Relaxed surfaces of Zn2InSe4 (I-4)

Miller indices refer to the conventional cell with roughly a = 5.5 Å, c = 11.1 Å. A slab's termination, or an adsorbate's site, needn't be the most stable one. Unless it was free, the lattice is the bulk crystal's, which may come from another functional.

A (001) slab (3 In, 12 Se and 6 Zn atoms), relaxed in r2SCAN+rVV10 with the first 10 atoms held:
21
Lattice="5.5655 0 0 0 5.5655 0 0 0 29.865" pbc="T T F"
Se 4.201 1.552 11.511
Se 1.365 4.013 11.511
Zn 2.783 0 12.762
Se 1.23 1.418 14.013
Se 4.335 4.148 14.013
Zn 0 0 15.558
In 2.783 2.783 15.558
Se 4.148 1.23 17.103
Se 1.418 4.335 17.103
Zn 0 2.783 18.354
Zn 0 2.783 8.2
Se 1.627 1.248 8.336
Se 3.939 4.318 8.336
In 0 0 10.048
Zn 2.783 2.783 9.995
Se 1.628 1.305 19.587
Se 3.938 4.261 19.587
In 0 0 21.052
Zn 2.783 2.783 21.094
Se 4.671 1.983 22.674
Se 0.895 3.582 22.674

A (001) slab (6 In, 24 Se and 12 Zn atoms), relaxed in r2SCAN+rVV10 with the first 24 atoms held:
42
Lattice="5.5655 0 0 0 11.131 0 0 0 31.1161" pbc="T T F"
Se 1.552 1.365 11.511
Se 4.013 4.201 11.511
Se 1.552 6.93 11.511
Se 4.013 9.766 11.511
Zn 0 2.783 12.762
Zn 0 8.348 12.762
Se 4.148 1.23 14.013
Se 1.418 4.335 14.013
Se 4.148 6.796 14.013
Se 1.418 9.901 14.013
Zn 0 0 15.558
In 2.783 2.783 15.558
Zn 0 5.565 15.558
In 2.783 8.348 15.558
Se 1.23 1.418 17.103
Se 4.335 4.148 17.103
Se 1.23 6.983 17.103
Se 4.335 9.713 17.103
Zn 2.783 0 18.354
Zn 2.783 5.565 18.354
Se 4.201 1.552 19.605
Se 1.365 4.013 19.605
Se 4.201 7.118 19.605
Se 1.365 9.579 19.605
Zn 2.783 11.13 8.179
Se 4.313 1.641 8.338
Se 1.25 9.488 8.339
Se 1.952 4.687 8.366
Se 3.61 6.443 8.367
In 0 0 10.041
Zn 2.799 2.846 9.99
In 0 5.565 10.023
Zn 2.766 8.284 9.99
In 0.023 0.077 21.09
Zn 2.782 2.782 21.115
In 5.542 5.488 21.09
Zn 2.783 8.348 21.125
Se 0.927 2.005 22.759
Se 4.64 3.558 22.757
Se 1.62 6.793 22.764
Se 3.945 9.903 22.764
Zn 5.565 8.348 22.909

A (100) slab (4 In, 16 Se and 8 Zn atoms), relaxed in r2SCAN+rVV10:
28
Lattice="5.5655 0 0 0 11.1841 0 0 0 25.7928" pbc="T T F"
Se 1.943 9.169 7.116
Se 3.617 7.438 7.155
Zn 5.532 8.271 8.508
Zn 2.997 6.005 9.07
In 2.476 10.655 9.26
Se 4.194 4.126 9.778
Se 1.244 1.551 9.882
Se 1.318 7.164 10.151
Se 4.511 9.653 10.21
Zn 2.781 2.837 11.382
Zn 0.101 0.17 11.611
In 5.442 5.547 11.583
Se 1.405 9.663 12.796
Se 4.311 1.643 12.876
Se 4.037 7.235 12.917
Se 1.378 4.071 12.997
Zn 2.681 5.763 14.182
In 2.906 11.139 14.21
Zn 0.001 8.429 14.411
Se 1.465 1.572 15.642
Se 3.837 4.061 15.583
Se 1.538 7.143 15.911
Se 4.154 9.718 16.014
In 0.307 5.063 16.533
Zn 5.352 0.413 16.722
Zn 2.816 2.678 17.285
Se 4.732 1.846 18.637
Se 0.84 3.577 18.677

A (211) slab (10 In, 40 Se and 20 Zn atoms), relaxed in r2SCAN+rVV10 with the first 28 atoms held:
70
Lattice="10.4263 0 0 -0.0568 13.6759 0 0 0 26.4876" pbc="T T F"
Se 5.92 5.894 11.072
Se 5.892 12.732 11.072
Se 2.164 6.661 11.708
Se 2.135 13.499 11.708
In 2.971 2.277 11.886
In 2.942 9.115 11.886
Se 8.791 1.18 12.029
Se 8.762 8.018 12.029
Zn 9.669 3.416 12.494
Zn 9.641 10.254 12.494
Se 5.407 2.211 12.736
Se 5.378 9.049 12.736
Zn 5.942 4.555 13.101
Zn 5.913 11.392 13.101
Se 1.464 3.611 13.502
Se 1.435 10.449 13.502
Se 8.134 4.378 14.137
Se 8.105 11.216 14.137
In 8.912 6.832 14.316
In 8.884 13.67 14.316
Se 4.306 5.735 14.459
Se 4.278 12.573 14.459
Zn 5.213 1.132 14.923
Zn 5.185 7.97 14.923
Se 0.922 6.766 15.165
Se 0.893 13.604 15.165
Zn 1.485 2.271 15.53
Zn 1.457 9.109 15.53
Se 6.611 6.084 7.338
Se 4.347 6.733 7.829
Se 6.685 9.881 7.815
Se 3.007 0.12 7.94
Zn 8.064 7.904 8.095
Se 0.815 0.963 8.317
Se 10.326 7.854 8.431
Se 6.675 2.118 8.643
Zn 4.632 8.974 8.619
Zn 4.295 2.038 8.655
In 7.336 4.554 9.467
Se 2.881 10.227 9.522
Se 2.778 3.55 9.607
In 7.505 11.228 9.784
Zn 3.535 12.523 10.024
Zn 3.729 5.722 10.127
Se 9.781 4.4 10.211
Se 9.935 11.309 10.248
Zn 0.139 0.051 10.49
Zn 10.389 6.801 10.593
Zn 6.71 1.345 10.881
Se 7.307 0.921 16.106
Se 7.286 7.724 16.159
Se 3.79 2.332 16.428
Se 3.684 8.898 16.601
In 4.52 11.304 16.691
In 4.515 4.946 16.895
Se 0.541 3.614 17.408
Se 0.467 10.515 17.396
Zn 0.479 12.977 17.441
Zn 0.859 6.124 17.492
In 8.674 2.633 17.596
In 8.666 9.387 17.694
Zn 7.699 12.981 17.95
Zn 7.863 6.106 17.964
Se 6.649 4.161 18.407
Se 6.604 10.98 18.381
Se 2.939 12.772 18.352
Se 4.114 1.137 18.49
Se 3.045 6.107 18.586
Se 9.482 0.46 19.021
Se 9.588 7.248 19.026

A (114) slab (5 In, 20 Se and 10 Zn atoms), relaxed in r2SCAN+rVV10 with the first 14 atoms held:
35
Lattice="7.8708 0 0 3.9354 9.6551 0 0 0 24.9682" pbc="T T F"
Se 1.873 1.034 10.807
Zn 5.903 3.254 10.764
Se 5.998 0.817 10.96
Se 8.003 4.056 11.729
Se 3.803 3.901 11.839
In 3.935 6.478 11.903
Zn 7.871 6.478 11.903
Zn 1.968 0.046 13.043
Se 9.743 7.48 13.086
Se 5.998 7.264 13.24
Se 4.068 0.848 14.008
Se 7.738 0.693 14.118
Zn 3.935 3.27 14.183
In 7.871 3.27 14.183
Se 4.928 0.838 7.199
Se 7.299 0.676 7.37
Se 2.254 4.075 7.698
Zn 4.398 3.082 7.93
Se 6.23 4.345 8.572
In 8.257 2.737 8.899
Zn 9.971 6.184 8.954
Se 4.22 7.121 9.386
Se 7.825 7.069 9.462
In 7.953 9.614 9.671
Zn 11.711 9.433 9.761
Zn 9.889 6.206 15.056
Se 5.831 4.529 15.276
Se 2.059 3.899 15.611
Zn 7.736 0.022 16.471
In 7.79 9.653 16.451
Zn 5.811 2.87 16.797
Se 8.614 7.181 17.008
Se 3.137 7.317 16.982
Se 1.776 0.165 17.876
Se 5.867 0.959 17.938
